Relaxed structures: F-43m BN(100) on Cmcm Ca3VN3(100)

8 cells of BN(100) on 1 of Ca3VN3(100), with [011] along [001]; the film is strained by +1.0% and −1.2% in the plane and +0.1% along its normal. The learned potential PET-MAD placed the film on the substrate, for up to three pairs of terminations. DFT then relaxed up to 6 Å on each side of the interface, with the rest of the substrate held and the rest of the film rigid, and the same atoms of each slab alone.

The strained slab of F-43m BN(100) alone (64 B and 64 N atoms), relaxed in r2SCAN+rVV10:
128
Lattice="5.0464 0 0 0 10.3174 0 0 0 26.88" pbc="T T F"
B 1.346 1.284 6.71
B 3.867 3.86 6.706
B 1.345 6.443 6.709
B 3.868 9.019 6.713
N 1.346 0.016 7.106
N 1.347 2.553 7.102
N 3.866 2.593 7.101
N 3.868 5.128 7.103
N 1.347 5.174 7.104
N 1.346 7.711 7.103
N 3.868 7.75 7.108
N 3.866 10.288 7.106
B 0.083 2.572 8.009
B 2.607 2.569 8.014
B 0.084 5.15 8.012
B 2.607 5.15 8.014
B 0.086 7.731 8.015
B 2.605 7.732 8.016
B 0.082 10.311 8.015
B 2.607 10.31 8.018
N 0.069 1.286 8.924
N 2.623 1.283 8.929
N 0.097 3.86 8.922
N 2.591 3.859 8.925
N 0.069 6.439 8.924
N 2.619 6.44 8.924
N 0.096 9.021 8.925
N 2.59 9.021 8.93
B 1.344 1.283 9.828
B 3.871 1.283 9.833
B 1.343 3.863 9.831
B 3.868 3.863 9.827
B 1.344 6.443 9.828
B 3.867 6.442 9.83
B 1.341 9.021 9.833
B 3.868 9.022 9.829
N 1.344 2.573 10.727
N 3.867 2.573 10.727
N 1.344 5.152 10.727
N 3.867 5.152 10.727
N 1.344 7.732 10.727
N 3.867 7.732 10.727
N 1.344 10.311 10.727
N 3.867 10.311 10.727
B 0.083 2.573 11.631
B 2.606 2.573 11.631
B 0.083 5.152 11.631
B 2.606 5.152 11.631
B 0.083 7.732 11.631
B 2.606 7.732 11.631
B 0.083 10.311 11.631
B 2.606 10.311 11.631
N 0.083 1.284 12.533
N 2.606 1.284 12.533
N 0.083 3.863 12.533
N 2.606 3.863 12.533
N 0.083 6.442 12.533
N 2.606 6.442 12.533
N 0.083 9.021 12.533
N 2.606 9.021 12.533
B 1.344 1.283 13.438
B 3.867 1.283 13.438
B 1.344 3.863 13.438
B 3.867 3.863 13.438
B 1.344 6.442 13.438
B 3.867 6.442 13.438
B 1.344 9.021 13.438
B 3.867 9.021 13.438
N 1.344 2.573 14.339
N 3.867 2.573 14.339
N 1.344 5.152 14.339
N 3.867 5.152 14.339
N 1.344 7.732 14.339
N 3.867 7.732 14.339
N 1.344 10.311 14.339
N 3.867 10.311 14.339
B 0.083 2.573 15.244
B 2.606 2.573 15.244
B 0.083 5.152 15.244
B 2.606 5.152 15.244
B 0.083 7.732 15.244
B 2.606 7.732 15.244
B 0.083 10.311 15.244
B 2.606 10.311 15.244
N 0.083 1.284 16.146
N 2.606 1.284 16.146
N 0.083 3.863 16.146
N 2.606 3.863 16.146
N 0.083 6.442 16.146
N 2.606 6.442 16.146
N 0.083 9.021 16.146
N 2.606 9.021 16.146
B 1.345 1.284 17.039
B 3.868 1.284 17.038
B 1.344 3.864 17.038
B 3.868 3.863 17.039
B 1.345 6.443 17.039
B 3.868 6.443 17.038
B 1.344 9.022 17.038
B 3.868 9.022 17.039
N 1.344 0.005 17.941
N 1.345 2.563 17.942
N 3.868 2.585 17.941
N 3.868 5.142 17.942
N 1.344 5.164 17.941
N 1.345 7.721 17.942
N 3.868 7.744 17.941
N 3.868 10.301 17.942
B 0.083 2.574 18.852
B 2.607 2.573 18.852
B 0.083 5.152 18.852
B 2.606 5.154 18.852
B 0.083 7.733 18.852
B 2.607 7.732 18.852
B 0.083 10.311 18.852
B 2.606 10.312 18.852
N 0.085 1.283 19.754
N 2.606 1.283 19.753
N 0.082 3.863 19.753
N 2.608 3.862 19.754
N 0.085 6.441 19.754
N 2.606 6.442 19.753
N 0.082 9.021 19.753
N 2.608 9.021 19.754
B 3.868 1.284 20.143
B 1.344 3.863 20.143
B 3.868 6.443 20.143
B 1.344 9.022 20.143

The interface (64 B, 36 Ca, 100 N and 12 V atoms), relaxed in r2SCAN+rVV10:
212
Lattice="5.0464 0 0 0 10.3174 0 0 0 53.76" pbc="T T F"
Ca 3.779 1.052 6.555
Ca 1.253 9.262 6.558
N 1.248 1.168 6.841
N 3.774 9.152 6.847
V 1.262 2.07 8.373
V 3.784 8.243 8.374
N 1.251 3.869 8.464
Ca 3.778 4.103 8.472
Ca 1.256 6.209 8.462
N 3.774 6.444 8.458
N 1.257 1.303 10.017
N 3.781 9.006 10.021
Ca 3.783 1.162 10.179
Ca 1.259 9.144 10.18
Ca 1.256 3.953 10.826
Ca 3.779 6.368 10.825
N 3.777 3.891 10.972
N 1.251 6.432 10.97
Ca 1.262 1.119 12.597
N 3.785 1.311 12.597
V 3.785 3.124 12.597
V 1.262 7.194 12.597
N 1.262 9.007 12.597
Ca 3.785 9.199 12.597
N 3.785 3.875 14.24
N 1.262 6.442 14.24
Ca 1.262 3.966 14.412
Ca 3.785 6.351 14.412
Ca 3.785 1.192 15.029
Ca 1.262 9.125 15.029
N 1.262 1.284 15.201
N 3.785 9.034 15.201
V 1.262 2.035 16.845
N 1.262 3.848 16.845
Ca 3.785 4.04 16.845
Ca 1.262 6.277 16.845
N 3.785 6.47 16.845
V 3.785 8.282 16.845
N 1.262 1.284 18.488
N 3.785 9.034 18.488
Ca 3.785 1.192 18.66
Ca 1.262 9.125 18.66
Ca 1.262 3.966 19.277
Ca 3.785 6.351 19.277
N 3.785 3.875 19.449
N 1.262 6.442 19.449
Ca 1.262 1.119 21.092
N 3.785 1.311 21.092
V 3.785 3.124 21.092
V 1.262 7.194 21.092
N 1.262 9.007 21.092
Ca 3.785 9.199 21.092
N 3.785 3.875 22.735
N 1.262 6.442 22.735
Ca 1.262 3.966 22.908
Ca 3.785 6.351 22.908
Ca 3.785 1.192 23.524
Ca 1.262 9.125 23.524
N 1.262 1.284 23.697
N 3.785 9.034 23.697
V 1.262 2.035 25.34
N 1.262 3.848 25.34
Ca 3.785 4.04 25.34
Ca 1.262 6.277 25.34
N 3.785 6.47 25.34
V 3.785 8.282 25.34
N 1.262 1.274 26.951
N 3.784 9.032 26.951
Ca 3.801 1.139 27.24
Ca 1.278 9.155 27.253
Ca 1.197 3.918 27.782
Ca 3.719 6.411 27.781
N 3.795 3.765 27.999
N 1.267 6.542 28.002
N 3.807 1.344 29.627
V 3.492 3.08 29.614
V 0.965 7.21 29.626
N 1.285 8.944 29.648
N 1.792 3.244 29.84
N 4.311 7.054 29.85
Ca 1.22 1.023 29.991
Ca 3.743 9.271 30.072
Ca 1.044 3.88 31.735
Ca 3.567 6.323 31.719
N 3.682 3.877 32.349
N 1.156 6.33 32.345
N 1.104 1.317 32.495
N 3.627 8.886 32.507
B 0.119 1.248 33.523
B 2.098 1.25 33.517
B 4.623 8.949 33.526
B 2.641 8.953 33.531
B 2.808 3.812 33.575
B 4.477 3.813 33.603
B 0.281 6.386 33.573
B 1.952 6.386 33.602
N 2.399 2.488 34.344
N 4.924 7.708 34.346
N 2.372 10.261 34.321
N 4.894 10.258 34.32
N 4.879 2.487 34.357
N 2.38 5.095 34.372
N 4.905 5.102 34.373
N 2.354 7.711 34.358
B 1.116 2.53 35.26
B 3.637 2.492 35.277
B 1.117 5.066 35.267
B 3.64 5.129 35.265
B 1.114 7.704 35.281
B 3.639 7.661 35.26
B 1.111 10.24 35.268
B 3.635 10.275 35.273
N 1.114 1.223 36.158
N 3.636 1.218 36.181
N 1.115 3.792 36.177
N 3.637 3.806 36.173
N 1.114 6.388 36.174
N 3.638 6.4 36.177
N 1.113 8.982 36.181
N 3.637 8.967 36.157
B 2.375 1.229 37.078
B 4.899 1.229 37.078
B 2.375 3.808 37.078
B 4.899 3.808 37.078
B 2.375 6.388 37.078
B 4.899 6.388 37.078
B 2.375 8.967 37.078
B 4.899 8.967 37.078
N 2.375 2.519 37.98
N 4.899 2.519 37.98
N 2.375 5.098 37.98
N 4.899 5.098 37.98
N 2.375 7.677 37.98
N 4.899 7.677 37.98
N 2.375 10.257 37.98
N 4.899 10.257 37.98
B 1.114 2.519 38.884
B 3.637 2.519 38.884
B 1.114 5.098 38.884
B 3.637 5.098 38.884
B 1.114 7.677 38.884
B 3.637 7.677 38.884
B 1.114 10.257 38.884
B 3.637 10.257 38.884
N 1.114 1.229 39.786
N 3.637 1.229 39.786
N 1.114 3.808 39.786
N 3.637 3.808 39.786
N 1.114 6.388 39.786
N 3.637 6.388 39.786
N 1.114 8.967 39.786
N 3.637 8.967 39.786
B 2.375 1.229 40.691
B 4.899 1.229 40.691
B 2.375 3.808 40.691
B 4.899 3.808 40.691
B 2.375 6.388 40.691
B 4.899 6.388 40.691
B 2.375 8.967 40.691
B 4.899 8.967 40.691
N 2.375 2.519 41.592
N 4.899 2.519 41.592
N 2.375 5.098 41.592
N 4.899 5.098 41.592
N 2.375 7.677 41.592
N 4.899 7.677 41.592
N 2.375 10.257 41.592
N 4.899 10.257 41.592
B 1.114 2.519 42.497
B 3.637 2.519 42.497
B 1.114 5.098 42.497
B 3.637 5.098 42.497
B 1.114 7.677 42.497
B 3.637 7.677 42.497
B 1.114 10.257 42.497
B 3.637 10.257 42.497
N 1.113 1.229 43.394
N 3.636 1.229 43.405
N 1.113 3.808 43.405
N 3.637 3.809 43.394
N 1.113 6.388 43.394
N 3.636 6.388 43.405
N 1.113 8.967 43.405
N 3.637 8.967 43.394
B 2.353 1.23 44.289
B 4.92 1.229 44.289
B 2.397 3.808 44.289
B 4.877 3.809 44.289
B 2.353 6.388 44.289
B 4.92 6.388 44.289
B 2.397 8.967 44.289
B 4.877 8.968 44.289
N 2.375 2.521 45.211
N 4.899 2.52 45.211
N 2.376 5.099 45.211
N 4.899 5.1 45.211
N 2.375 7.68 45.211
N 4.899 7.678 45.211
N 2.376 10.258 45.211
N 4.899 10.259 45.211
B 3.636 0.233 46.043
B 3.638 2.229 46.039
B 1.113 2.812 46.043
B 1.115 4.809 46.039
B 3.636 5.392 46.043
B 3.638 7.388 46.039
B 1.113 7.971 46.043
B 1.115 9.967 46.039
N 3.633 1.233 46.99
N 1.11 3.812 46.99
N 3.633 6.392 46.99
N 1.11 8.971 46.99

The strained slab of F-43m BN(100) alone (64 B and 64 N atoms), relaxed in r2SCAN+rVV10:
128
Lattice="5.0464 0 0 0 10.3174 0 0 0 28" pbc="T T F"
N 1.058 1.187 6.799
N 3.58 3.765 6.801
N 1.061 6.344 6.804
N 3.585 8.926 6.805
B 0.072 1.191 7.725
B 2.044 1.184 7.725
B 2.594 3.763 7.727
B 4.566 3.767 7.726
B 0.075 6.345 7.73
B 2.048 6.345 7.728
B 2.597 8.924 7.731
B 4.571 8.925 7.73
N 2.321 2.472 8.568
N 4.844 2.479 8.57
N 2.32 5.053 8.568
N 4.845 5.054 8.571
N 2.322 7.633 8.573
N 4.846 7.636 8.572
N 2.321 10.214 8.571
N 4.843 10.219 8.566
B 1.06 2.491 9.486
B 3.582 2.466 9.486
B 1.06 5.04 9.488
B 3.581 5.075 9.486
B 3.584 7.621 9.489
B 1.06 7.654 9.49
B 1.057 10.199 9.485
B 3.583 10.234 9.487
N 1.059 1.185 10.384
N 3.582 1.192 10.386
N 1.058 3.764 10.386
N 3.582 3.771 10.384
N 1.058 6.346 10.384
N 3.583 6.347 10.387
N 1.059 8.928 10.388
N 3.582 8.928 10.384
B 2.32 1.188 11.292
B 4.844 1.188 11.292
B 2.32 3.768 11.292
B 4.844 3.768 11.292
B 2.32 6.347 11.292
B 4.844 6.347 11.292
B 2.32 8.926 11.292
B 4.844 8.926 11.292
N 2.32 2.478 12.193
N 4.844 2.478 12.193
N 2.32 5.057 12.193
N 4.844 5.057 12.193
N 2.32 7.637 12.193
N 4.844 7.637 12.193
N 2.32 10.216 12.193
N 4.844 10.216 12.193
B 1.059 2.478 13.098
B 3.582 2.478 13.098
B 1.059 5.057 13.098
B 3.582 5.057 13.098
B 1.059 7.637 13.098
B 3.582 7.637 13.098
B 1.059 10.216 13.098
B 3.582 10.216 13.098
N 1.059 1.188 14
N 3.582 1.188 14
N 1.059 3.768 14
N 3.582 3.768 14
N 1.059 6.347 14
N 3.582 6.347 14
N 1.059 8.926 14
N 3.582 8.926 14
B 2.32 1.188 14.905
B 4.844 1.188 14.905
B 2.32 3.768 14.905
B 4.844 3.768 14.905
B 2.32 6.347 14.905
B 4.844 6.347 14.905
B 2.32 8.926 14.905
B 4.844 8.926 14.905
N 2.32 2.478 15.806
N 4.844 2.478 15.806
N 2.32 5.057 15.806
N 4.844 5.057 15.806
N 2.32 7.637 15.806
N 4.844 7.637 15.806
N 2.32 10.216 15.806
N 4.844 10.216 15.806
B 1.059 2.478 16.711
B 3.582 2.478 16.711
B 1.059 5.057 16.711
B 3.582 5.057 16.711
B 1.059 7.637 16.711
B 3.582 7.637 16.711
B 1.059 10.216 16.711
B 3.582 10.216 16.711
N 1.059 1.189 17.608
N 3.581 1.188 17.619
N 1.058 3.768 17.619
N 3.582 3.768 17.608
N 1.059 6.347 17.608
N 3.581 6.347 17.619
N 1.058 8.926 17.619
N 3.582 8.927 17.608
B 2.299 1.189 18.503
B 4.865 1.188 18.503
B 2.342 3.768 18.503
B 4.822 3.768 18.503
B 2.299 6.348 18.503
B 4.865 6.347 18.503
B 2.342 8.926 18.503
B 4.822 8.927 18.503
N 2.32 2.48 19.425
N 4.844 2.479 19.425
N 2.321 5.058 19.425
N 4.844 5.059 19.425
N 2.32 7.639 19.425
N 4.844 7.638 19.425
N 2.321 10.217 19.425
N 4.844 10.218 19.425
B 3.582 0.192 20.257
B 3.583 2.189 20.253
B 1.058 2.772 20.257
B 1.06 4.768 20.253
B 3.582 5.351 20.257
B 3.583 7.347 20.253
B 1.058 7.93 20.257
B 1.06 9.927 20.253
N 3.578 1.192 21.204
N 1.055 3.772 21.204
N 3.578 6.351 21.204
N 1.055 8.93 21.204
